Relaxed structures from a DFT study of P on Cu's site at the top of the slip by 1/2[1-10] on (110) in Cu (Fm-3m)

They can include metastable forms and reference structures, such as a clean host or a free molecule. Learned potentials proposed many of the starting structures, and made any amorphous part.

A guest at one site (Cu135P), relaxed in r2SCAN with the slip held:
136
Lattice="5.0568 -7.1514 0 5.0568 7.1514 0 0 -1.7878 21.5596" pbc="T T T"
Cu 3.794 -5.362 0.713
Cu 6.319 -5.362 0.713
Cu 1.264 -1.79 0.712
Cu 3.791 -1.785 0.715
Cu 6.322 -1.785 0.715
Cu 8.85 -1.79 0.712
Cu 3.791 1.785 0.716
Cu 6.323 1.785 0.716
Cu 5.057 -7.151 1.971
Cu 2.529 -3.576 1.975
Cu 5.057 -3.572 1.975
Cu 7.584 -3.576 1.975
Cu 2.524 0 1.978
Cu 5.057 0 1.982
Cu 7.589 0 1.978
Cu 5.057 3.572 1.978
Cu 3.794 -5.361 3.239
Cu 6.32 -5.361 3.239
Cu 1.263 -1.79 3.238
Cu 3.791 -1.786 3.245
Cu 6.323 -1.786 3.245
Cu 8.851 -1.79 3.238
Cu 3.79 1.786 3.246
Cu 6.324 1.786 3.246
Cu 5.057 -7.152 4.489
Cu 2.529 -3.576 4.501
Cu 5.057 -3.571 4.502
Cu 7.585 -3.576 4.501
Cu 2.527 0 4.504
Cu 5.057 0.001 4.512
Cu 7.587 0 4.504
Cu 5.057 3.571 4.504
Cu 3.786 -5.352 5.766
Cu 6.328 -5.352 5.766
Cu 1.271 -1.801 5.765
Cu 3.797 -1.794 5.78
Cu 6.317 -1.794 5.78
Cu 8.843 -1.801 5.765
Cu 3.797 1.796 5.781
Cu 6.317 1.796 5.781
Cu 5.057 -7.154 6.946
Cu 2.528 -3.574 7.035
Cu 5.057 -3.586 7.037
Cu 7.586 -3.574 7.035
Cu 2.552 -0.001 7.007
Cu 5.057 0.002 7.03
Cu 7.562 -0.001 7.007
Cu 5.057 3.584 7.041
Cu 3.783 -5.367 8.331
Cu 6.33 -5.367 8.331
Cu 1.272 -1.786 8.333
Cu 3.8 -1.799 8.344
Cu 6.313 -1.799 8.344
Cu 8.842 -1.786 8.333
Cu 3.8 1.8 8.347
Cu 6.313 1.8 8.347
P 5.057 -7.147 9.247
Cu 2.53 -3.575 9.502
Cu 5.057 -3.594 9.54
Cu 7.583 -3.575 9.502
Cu 2.523 -0.001 9.493
Cu 5.057 0 9.492
Cu 7.591 -0.001 9.493
Cu 5.057 3.591 9.546
Cu 5.057 -5.551 10.884
Cu 5.057 5.557 10.878
Cu 2.571 -1.782 10.996
Cu 5.057 -1.78 10.989
Cu 7.542 -1.782 10.996
Cu 2.573 1.782 10.995
Cu 5.057 1.776 10.994
Cu 7.541 1.782 10.995
Cu 3.815 -3.634 12.081
Cu 6.299 -3.634 12.081
Cu 3.815 3.635 12.083
Cu 6.298 3.635 12.083
Cu 1.316 0.002 12.226
Cu 3.806 -0.002 12.166
Cu 6.307 -0.002 12.166
Cu 8.797 0.002 12.226
Cu 5.057 -5.373 13.421
Cu 2.544 -1.815 13.45
Cu 5.057 -1.819 13.441
Cu 7.569 -1.815 13.45
Cu 2.545 1.815 13.447
Cu 5.057 1.816 13.443
Cu 7.569 1.815 13.447
Cu 5.057 5.377 13.42
Cu 3.795 -3.586 14.685
Cu 6.318 -3.586 14.685
Cu 1.272 0 14.711
Cu 3.797 -0.001 14.691
Cu 6.317 -0.001 14.691
Cu 8.841 0 14.711
Cu 3.797 3.586 14.685
Cu 6.317 3.586 14.685
Cu 5.057 -5.366 15.95
Cu 2.531 -1.791 15.96
Cu 5.057 -1.793 15.955
Cu 7.583 -1.791 15.96
Cu 2.532 1.792 15.959
Cu 5.057 1.791 15.957
Cu 7.581 1.792 15.959
Cu 5.057 5.367 15.952
Cu 3.792 -3.578 17.217
Cu 6.322 -3.578 17.217
Cu 1.264 0.001 17.225
Cu 3.793 -0.001 17.218
Cu 6.321 -0.001 17.218
Cu 8.85 0.001 17.225
Cu 3.793 3.578 17.218
Cu 6.32 3.578 17.218
Cu 5.057 -5.362 18.48
Cu 2.526 -1.788 18.483
Cu 5.057 -1.788 18.481
Cu 7.587 -1.788 18.483
Cu 2.529 1.787 18.482
Cu 5.057 1.787 18.481
Cu 7.585 1.787 18.482
Cu 5.057 5.364 18.48
Cu 3.791 -3.574 19.746
Cu 6.323 -3.574 19.746
Cu 1.264 0.001 19.748
Cu 3.791 -0.002 19.747
Cu 6.322 -0.002 19.747
Cu 8.85 0.001 19.748
Cu 3.794 3.575 19.746
Cu 6.319 3.575 19.746
Cu 5.057 -5.36 21.006
Cu 2.525 -1.787 21.01
Cu 5.057 -1.787 21.01
Cu 7.588 -1.787 21.01
Cu 2.528 1.788 21.008
Cu 5.057 1.784 21.01
Cu 7.586 1.788 21.008
Cu 5.057 5.364 21.009

A guest at one site (Cu135P), relaxed in r2SCAN with the slip held:
136
Lattice="5.0568 -7.1514 0 5.0568 7.1514 0 0 -1.7878 21.5596" pbc="T T T"
Cu 3.795 -5.363 0.708
Cu 6.321 -5.364 0.716
Cu 1.264 -1.79 0.71
Cu 3.794 -1.788 0.71
Cu 6.321 -1.785 0.709
Cu 8.848 -1.788 0.71
Cu 3.79 1.788 0.708
Cu 6.321 1.788 0.714
Cu 5.058 -7.152 1.974
Cu 2.531 -3.577 1.975
Cu 5.058 -3.575 1.975
Cu 7.584 -3.575 1.975
Cu 2.527 0 1.974
Cu 5.055 0.001 1.975
Cu 7.587 0.001 1.975
Cu 5.054 3.575 1.975
Cu 3.794 -5.363 3.23
Cu 6.321 -5.364 3.247
Cu 1.264 -1.789 3.234
Cu 3.793 -1.788 3.24
Cu 6.321 -1.787 3.233
Cu 8.849 -1.788 3.24
Cu 3.792 1.788 3.23
Cu 6.321 1.789 3.243
Cu 5.056 -7.156 4.497
Cu 2.525 -3.57 4.501
Cu 5.055 -3.573 4.499
Cu 7.586 -3.573 4.499
Cu 2.529 -0.004 4.497
Cu 5.06 -0.004 4.501
Cu 7.582 -0.004 4.501
Cu 5.06 3.581 4.501
Cu 3.772 -5.363 5.74
Cu 3.814 1.788 5.74
Cu 6.321 -5.365 5.768
Cu 1.264 -1.789 5.773
Cu 3.792 -1.787 5.777
Cu 6.321 -1.789 5.771
Cu 8.85 -1.787 5.777
Cu 6.321 1.79 5.779
Cu 5.049 -7.169 7.003
Cu 2.525 -3.56 7.027
Cu 5.049 -3.56 7.008
Cu 7.593 -3.56 7.008
Cu 2.536 -0.018 7.003
Cu 5.059 -0.014 7.024
Cu 7.583 -0.014 7.024
Cu 5.06 3.591 7.027
P 6.321 -5.361 8.211
Cu 3.759 -5.363 8.286
Cu 3.826 1.788 8.286
Cu 6.321 1.788 8.337
Cu 1.264 -1.792 8.373
Cu 3.793 -1.789 8.369
Cu 6.321 -1.786 8.37
Cu 8.849 -1.789 8.369
Cu 5.08 -7.06 9.463
Cu 5.08 -3.666 9.472
Cu 7.562 -3.666 9.472
Cu 2.543 -3.587 9.505
Cu 5.044 0.01 9.5
Cu 7.598 0.01 9.5
Cu 2.505 0.091 9.463
Cu 5.043 3.564 9.505
Cu 5.061 -1.834 10.931
Cu 7.581 -1.834 10.931
Cu 2.525 -1.737 10.931
Cu 5.06 5.415 10.931
Cu 5.065 1.785 10.996
Cu 7.577 1.785 10.996
Cu 5.027 -5.366 11.084
Cu 2.558 1.786 11.084
Cu 3.774 -3.552 12.132
Cu 3.812 -0.024 12.139
Cu 6.321 -0.032 12.11
Cu 8.83 -0.024 12.139
Cu 3.811 3.599 12.132
Cu 6.321 3.606 12.106
Cu 6.321 -3.575 12.153
Cu 1.264 0.001 12.158
Cu 2.527 -1.786 13.436
Cu 5.057 -1.791 13.436
Cu 7.585 -1.791 13.436
Cu 5.06 1.789 13.442
Cu 7.582 1.789 13.442
Cu 5.058 5.365 13.436
Cu 5.052 -5.362 13.488
Cu 2.533 1.789 13.488
Cu 3.79 -3.571 14.691
Cu 6.321 -3.569 14.7
Cu 1.264 -0.007 14.701
Cu 3.794 -0.004 14.692
Cu 6.321 -0.002 14.681
Cu 8.848 -0.004 14.692
Cu 3.795 3.581 14.691
Cu 6.321 3.578 14.682
Cu 5.058 -5.363 15.973
Cu 2.528 -1.79 15.959
Cu 5.056 -1.786 15.958
Cu 7.586 -1.786 15.958
Cu 2.527 1.788 15.973
Cu 5.056 1.787 15.955
Cu 7.586 1.787 15.955
Cu 5.058 5.362 15.959
Cu 3.793 -3.576 17.218
Cu 6.321 -3.571 17.222
Cu 1.264 -0.003 17.224
Cu 3.79 0 17.218
Cu 6.321 0.002 17.213
Cu 8.851 0 17.218
Cu 3.792 3.575 17.218
Cu 6.321 3.573 17.215
Cu 5.058 -5.363 18.487
Cu 2.527 -1.79 18.483
Cu 5.055 -1.784 18.482
Cu 7.587 -1.784 18.482
Cu 2.527 1.788 18.487
Cu 5.055 1.786 18.481
Cu 7.587 1.786 18.481
Cu 5.058 5.361 18.483
Cu 3.793 -3.576 19.744
Cu 6.321 -3.573 19.744
Cu 1.264 -0.001 19.75
Cu 3.79 0.001 19.745
Cu 6.321 0.002 19.743
Cu 8.852 0.001 19.745
Cu 3.792 3.575 19.744
Cu 6.321 3.572 19.744
Cu 5.059 -5.363 21.011
Cu 2.528 -1.789 21.009
Cu 5.056 -1.786 21.008
Cu 7.586 -1.786 21.008
Cu 2.526 1.789 21.011
Cu 5.055 1.786 21.008
Cu 7.587 1.786 21.008
Cu 5.058 5.362 21.009

A guest at one site (Cu135P), relaxed in r2SCAN with the slip held:
136
Lattice="5.0568 -7.1514 0 5.0568 7.1514 0 0 -1.7878 21.5596" pbc="T T T"
Cu 3.793 -5.363 0.713
Cu 6.32 -5.363 0.713
Cu 1.264 -1.787 0.714
Cu 3.791 -1.788 0.709
Cu 6.322 -1.788 0.709
Cu 8.85 -1.787 0.714
Cu 3.79 1.788 0.711
Cu 6.323 1.788 0.711
Cu 5.057 -7.151 1.987
Cu 2.529 -3.576 1.976
Cu 5.057 -3.578 1.971
Cu 7.585 -3.576 1.976
Cu 2.528 0 1.969
Cu 5.057 0 1.973
Cu 7.586 0 1.969
Cu 5.057 3.577 1.971
Cu 3.792 -5.362 3.246
Cu 6.322 -5.362 3.246
Cu 1.264 -1.79 3.246
Cu 3.796 -1.793 3.236
Cu 6.318 -1.793 3.236
Cu 8.85 -1.79 3.246
Cu 3.796 1.794 3.237
Cu 6.318 1.794 3.237
Cu 5.057 -7.153 4.506
Cu 2.528 -3.575 4.509
Cu 5.057 -3.58 4.508
Cu 7.586 -3.575 4.509
Cu 2.543 0 4.481
Cu 5.057 0.001 4.498
Cu 7.571 0 4.481
Cu 5.057 3.578 4.509
Cu 3.795 -5.369 5.783
Cu 6.318 -5.369 5.783
Cu 1.261 -1.784 5.779
Cu 3.787 -1.781 5.768
Cu 6.326 -1.781 5.768
Cu 8.852 -1.784 5.779
Cu 3.788 1.782 5.771
Cu 6.325 1.782 5.771
P 5.057 -7.151 7.036
Cu 2.528 -3.576 7.018
Cu 5.057 -3.55 7.02
Cu 7.585 -3.576 7.018
Cu 2.524 0 7.029
Cu 5.057 0 7.017
Cu 7.589 0 7.029
Cu 5.057 3.55 7.022
Cu 3.786 -5.355 8.346
Cu 6.328 -5.355 8.346
Cu 1.27 -1.795 8.342
Cu 3.791 -1.786 8.328
Cu 6.322 -1.786 8.328
Cu 8.843 -1.795 8.342
Cu 3.79 1.784 8.332
Cu 6.323 1.784 8.332
Cu 5.057 -7.149 9.453
Cu 2.529 -3.575 9.483
Cu 5.057 -3.57 9.488
Cu 7.585 -3.575 9.483
Cu 2.551 -0.002 9.519
Cu 5.057 -0.002 9.481
Cu 7.563 -0.002 9.519
Cu 5.057 3.571 9.489
Cu 5.057 -5.37 10.964
Cu 2.525 -1.799 10.983
Cu 5.057 -1.783 10.977
Cu 7.588 -1.799 10.983
Cu 2.524 1.798 10.981
Cu 5.057 1.782 10.978
Cu 7.59 1.798 10.981
Cu 5.057 5.373 10.963
Cu 3.796 -3.574 12.136
Cu 6.317 -3.574 12.136
Cu 1.266 0 12.124
Cu 3.789 0 12.137
Cu 6.324 0 12.137
Cu 8.847 0 12.124
Cu 3.797 3.574 12.135
Cu 6.317 3.574 12.135
Cu 5.057 -5.365 13.434
Cu 2.525 -1.788 13.444
Cu 5.057 -1.785 13.443
Cu 7.588 -1.788 13.444
Cu 2.527 1.788 13.442
Cu 5.057 1.785 13.445
Cu 7.587 1.788 13.442
Cu 5.057 5.364 13.434
Cu 3.792 -3.575 14.687
Cu 6.322 -3.575 14.687
Cu 1.262 0 14.683
Cu 3.791 0 14.691
Cu 6.323 0 14.691
Cu 8.851 0 14.683
Cu 3.793 3.575 14.689
Cu 6.32 3.575 14.689
Cu 5.057 -5.363 15.951
Cu 2.526 -1.787 15.954
Cu 5.057 -1.787 15.955
Cu 7.587 -1.787 15.954
Cu 2.528 1.787 15.955
Cu 5.057 1.787 15.958
Cu 7.586 1.787 15.955
Cu 5.057 5.364 15.954
Cu 3.791 -3.574 17.215
Cu 6.322 -3.574 17.215
Cu 1.263 0 17.213
Cu 3.791 -0.001 17.218
Cu 6.323 -0.001 17.218
Cu 8.85 0 17.213
Cu 3.793 3.576 17.218
Cu 6.32 3.576 17.218
Cu 5.057 -5.363 18.476
Cu 2.526 -1.787 18.478
Cu 5.057 -1.787 18.479
Cu 7.588 -1.787 18.478
Cu 2.528 1.787 18.479
Cu 5.057 1.787 18.481
Cu 7.586 1.787 18.479
Cu 5.057 5.364 18.484
Cu 3.792 -3.575 19.742
Cu 6.321 -3.575 19.742
Cu 1.263 0 19.744
Cu 3.791 -0.001 19.745
Cu 6.323 -0.001 19.745
Cu 8.851 0 19.744
Cu 3.793 3.576 19.746
Cu 6.32 3.576 19.746
Cu 5.057 -5.363 21.005
Cu 2.527 -1.788 21.004
Cu 5.057 -1.788 21.006
Cu 7.586 -1.788 21.004
Cu 2.528 1.788 21.006
Cu 5.057 1.787 21.007
Cu 7.586 1.788 21.006
Cu 5.057 5.365 21.016

A guest at one site (Cu135P), relaxed in r2SCAN with the slip held:
136
Lattice="5.0568 -7.1514 0 5.0568 7.1514 0 0 -1.7878 21.5596" pbc="T T T"
Cu 3.793 -5.364 0.714
P 6.321 -5.363 0.711
Cu 1.264 -1.814 0.715
Cu 3.793 -1.788 0.715
Cu 6.321 -1.762 0.714
Cu 8.849 -1.788 0.715
Cu 3.792 1.788 0.714
Cu 6.321 1.788 0.714
Cu 5.058 -7.149 1.978
Cu 2.532 -3.581 1.984
Cu 5.058 -3.577 1.982
Cu 7.584 -3.577 1.982
Cu 2.528 0.003 1.978
Cu 5.054 0.004 1.982
Cu 7.588 0.004 1.982
Cu 5.053 3.57 1.984
Cu 6.321 -5.362 3.246
Cu 1.264 -1.784 3.245
Cu 3.793 -1.789 3.243
Cu 6.321 -1.79 3.244
Cu 8.849 -1.789 3.243
Cu 3.778 -5.364 3.271
Cu 3.808 1.788 3.271
Cu 6.321 1.786 3.251
Cu 5.056 -7.152 4.505
Cu 2.526 -3.571 4.512
Cu 5.058 -3.574 4.506
Cu 7.584 -3.574 4.506
Cu 2.529 -0.001 4.505
Cu 5.06 -0.005 4.512
Cu 7.582 -0.005 4.512
Cu 5.06 3.58 4.512
Cu 3.793 -5.364 5.784
Cu 6.321 -5.364 5.769
Cu 1.264 -1.787 5.783
Cu 3.792 -1.788 5.777
Cu 6.321 -1.788 5.782
Cu 8.85 -1.788 5.777
Cu 3.792 1.788 5.784
Cu 6.321 1.787 5.78
Cu 5.058 -7.152 7.022
Cu 2.53 -3.575 7.025
Cu 5.058 -3.576 7.022
Cu 7.584 -3.576 7.022
Cu 2.527 0 7.022
Cu 5.054 0 7.025
Cu 7.588 0 7.025
Cu 5.055 3.576 7.025
Cu 3.794 -5.363 8.335
Cu 6.321 -5.364 8.327
Cu 1.264 -1.788 8.335
Cu 3.792 -1.788 8.335
Cu 6.321 -1.787 8.334
Cu 8.85 -1.788 8.335
Cu 3.791 1.788 8.335
Cu 6.321 1.788 8.333
Cu 5.059 -7.151 9.486
Cu 2.529 -3.576 9.488
Cu 5.058 -3.577 9.486
Cu 7.584 -3.577 9.486
Cu 2.526 0 9.486
Cu 5.055 0.001 9.487
Cu 7.587 0.001 9.487
Cu 5.056 3.575 9.488
Cu 5.057 -5.364 10.975
Cu 2.528 -1.787 10.977
Cu 5.055 -1.787 10.975
Cu 7.587 -1.787 10.975
Cu 2.528 1.787 10.975
Cu 5.055 1.787 10.976
Cu 7.587 1.787 10.976
Cu 5.057 5.364 10.977
Cu 3.793 -3.576 12.129
Cu 6.321 -3.575 12.126
Cu 1.264 0 12.132
Cu 3.791 0.001 12.13
Cu 6.321 0.001 12.129
Cu 8.851 0.001 12.13
Cu 3.792 3.575 12.129
Cu 6.321 3.574 12.131
Cu 5.059 -5.363 13.44
Cu 2.528 -1.788 13.441
Cu 5.056 -1.787 13.438
Cu 7.586 -1.787 13.438
Cu 2.527 1.788 13.44
Cu 5.055 1.787 13.439
Cu 7.587 1.787 13.439
Cu 5.058 5.363 13.441
Cu 3.793 -3.576 14.682
Cu 6.321 -3.575 14.681
Cu 1.264 0.001 14.689
Cu 3.79 0 14.681
Cu 6.321 0 14.683
Cu 8.852 0 14.681
Cu 3.792 3.576 14.682
Cu 6.321 3.574 14.683
Cu 5.055 -1.788 15.95
Cu 7.587 -1.788 15.95
Cu 5.058 -5.363 15.954
Cu 2.527 -1.788 15.954
Cu 2.527 1.788 15.954
Cu 5.054 1.787 15.951
Cu 7.588 1.787 15.951
Cu 5.058 5.364 15.954
Cu 3.793 -3.576 17.212
Cu 6.321 -3.576 17.207
Cu 1.264 0 17.219
Cu 3.792 0 17.205
Cu 6.321 0.001 17.21
Cu 8.85 0 17.205
Cu 3.792 3.576 17.212
Cu 6.321 3.575 17.207
Cu 5.056 -5.362 18.48
Cu 2.528 -1.79 18.479
Cu 5.059 -1.792 18.474
Cu 7.582 -1.792 18.474
Cu 2.529 1.789 18.48
Cu 5.059 1.793 18.474
Cu 7.583 1.793 18.474
Cu 5.058 5.361 18.479
Cu 3.792 -3.575 19.746
Cu 6.321 -3.578 19.744
Cu 1.264 -0.002 19.742
Cu 3.807 0 19.718
Cu 6.321 0.002 19.738
Cu 8.835 0 19.718
Cu 3.793 3.577 19.746
Cu 6.321 3.577 19.746
Cu 5.057 -5.365 21.01
Cu 2.528 -1.787 21.007
Cu 5.053 -1.782 21.005
Cu 7.589 -1.782 21.005
Cu 2.528 1.786 21.01
Cu 5.054 1.783 21.006
Cu 7.588 1.783 21.006
Cu 5.057 5.364 21.007

A guest at one site (Cu135P), relaxed in r2SCAN with the slip held:
136
Lattice="5.0568 -7.1514 0 5.0568 7.1514 0 0 -1.7878 21.5596" pbc="T T T"
Cu 3.793 -5.362 0.715
Cu 6.321 -5.362 0.715
Cu 1.268 -1.793 0.72
Cu 3.793 -1.788 0.718
Cu 6.321 -1.788 0.718
Cu 8.846 -1.793 0.72
Cu 3.79 1.792 0.717
Cu 6.324 1.792 0.717
Cu 5.057 -7.148 1.98
Cu 2.514 -3.576 2.006
Cu 5.057 -3.574 1.981
Cu 7.6 -3.576 2.006
Cu 2.529 -0.001 1.978
Cu 5.057 -0.001 1.979
Cu 7.585 -0.001 1.978
Cu 5.057 3.574 1.986
Cu 3.792 -5.365 3.245
Cu 6.322 -5.365 3.245
Cu 3.793 -1.786 3.246
Cu 6.32 -1.786 3.246
Cu 1.261 -1.784 3.252
Cu 8.852 -1.784 3.252
Cu 3.795 1.783 3.251
Cu 6.318 1.783 3.251
Cu 5.057 -7.151 4.513
Cu 2.529 -3.576 4.515
Cu 5.057 -3.576 4.5
Cu 7.585 -3.576 4.515
Cu 2.528 0 4.508
Cu 5.057 0 4.512
Cu 7.585 0 4.508
Cu 5.057 3.575 4.511
Cu 3.793 -5.364 5.775
Cu 6.32 -5.364 5.775
Cu 1.266 -1.788 5.779
Cu 3.794 -1.788 5.776
Cu 6.32 -1.788 5.776
Cu 8.848 -1.788 5.779
Cu 3.79 1.789 5.777
Cu 6.323 1.789 5.777
Cu 5.057 -7.151 7.024
Cu 2.53 -3.576 7.025
Cu 5.057 -3.577 7.016
Cu 7.583 -3.576 7.025
Cu 2.528 0 7.023
Cu 5.057 0.001 7.022
Cu 7.586 0 7.023
Cu 5.057 3.576 7.024
Cu 3.793 -5.364 8.33
Cu 6.32 -5.364 8.33
Cu 1.265 -1.788 8.332
Cu 3.793 -1.788 8.329
Cu 6.321 -1.788 8.329
Cu 8.849 -1.788 8.332
Cu 3.791 1.789 8.33
Cu 6.322 1.789 8.33
Cu 5.057 -7.151 9.488
Cu 2.531 -3.576 9.487
Cu 5.057 -3.577 9.483
Cu 7.583 -3.576 9.487
Cu 2.528 0 9.487
Cu 5.057 0 9.485
Cu 7.586 0 9.487
Cu 5.057 3.576 9.488
Cu 5.057 -5.363 10.977
Cu 2.529 -1.788 10.974
Cu 5.057 -1.789 10.972
Cu 7.585 -1.788 10.974
Cu 2.526 1.788 10.974
Cu 5.057 1.788 10.972
Cu 7.587 1.788 10.974
Cu 5.057 5.364 10.976
Cu 3.793 -3.576 12.13
Cu 6.32 -3.576 12.13
Cu 1.264 0.001 12.131
Cu 3.792 0 12.128
Cu 6.321 0 12.128
Cu 8.85 0.001 12.131
Cu 3.791 3.575 12.13
Cu 6.322 3.575 12.13
Cu 5.057 -5.362 13.444
Cu 2.529 -1.788 13.437
Cu 5.057 -1.788 13.436
Cu 7.584 -1.788 13.437
Cu 2.526 1.788 13.435
Cu 5.057 1.788 13.436
Cu 7.587 1.788 13.435
Cu 5.057 5.363 13.438
Cu 3.793 -3.575 14.685
Cu 6.32 -3.575 14.685
Cu 1.263 0 14.684
Cu 3.791 0 14.681
Cu 6.322 0 14.681
Cu 8.85 0 14.684
Cu 3.79 3.575 14.683
Cu 6.323 3.575 14.683
Cu 5.057 -1.788 15.947
Cu 2.528 1.788 15.945
Cu 5.057 1.788 15.949
Cu 7.586 1.788 15.945
Cu 5.057 5.363 15.948
Cu 5.057 -5.363 15.96
Cu 2.529 -1.788 15.953
Cu 7.585 -1.788 15.953
Cu 3.792 -3.575 17.215
Cu 6.322 -3.575 17.215
Cu 1.264 -0.002 17.214
Cu 3.795 -0.004 17.209
Cu 6.318 -0.004 17.209
Cu 8.85 -0.002 17.214
Cu 3.795 3.581 17.209
Cu 6.318 3.581 17.209
Cu 5.057 -5.365 18.479
Cu 2.528 -1.787 18.482
Cu 5.057 -1.791 18.48
Cu 7.586 -1.787 18.482
Cu 2.543 1.788 18.454
Cu 5.057 1.789 18.475
Cu 7.57 1.788 18.454
Cu 5.057 5.365 18.481
Cu 3.793 -3.577 19.746
Cu 6.321 -3.577 19.746
Cu 1.264 0 19.742
Cu 3.789 0.006 19.741
Cu 6.325 0.006 19.741
Cu 8.85 0 19.742
Cu 3.79 3.572 19.743
Cu 6.324 3.572 19.743
P 5.057 -5.364 21.01
Cu 2.528 -1.788 21.01
Cu 5.057 -1.762 21.009
Cu 7.585 -1.788 21.01
Cu 2.528 1.788 21.01
Cu 5.057 1.788 21.01
Cu 7.586 1.788 21.01
Cu 5.057 5.338 21.01
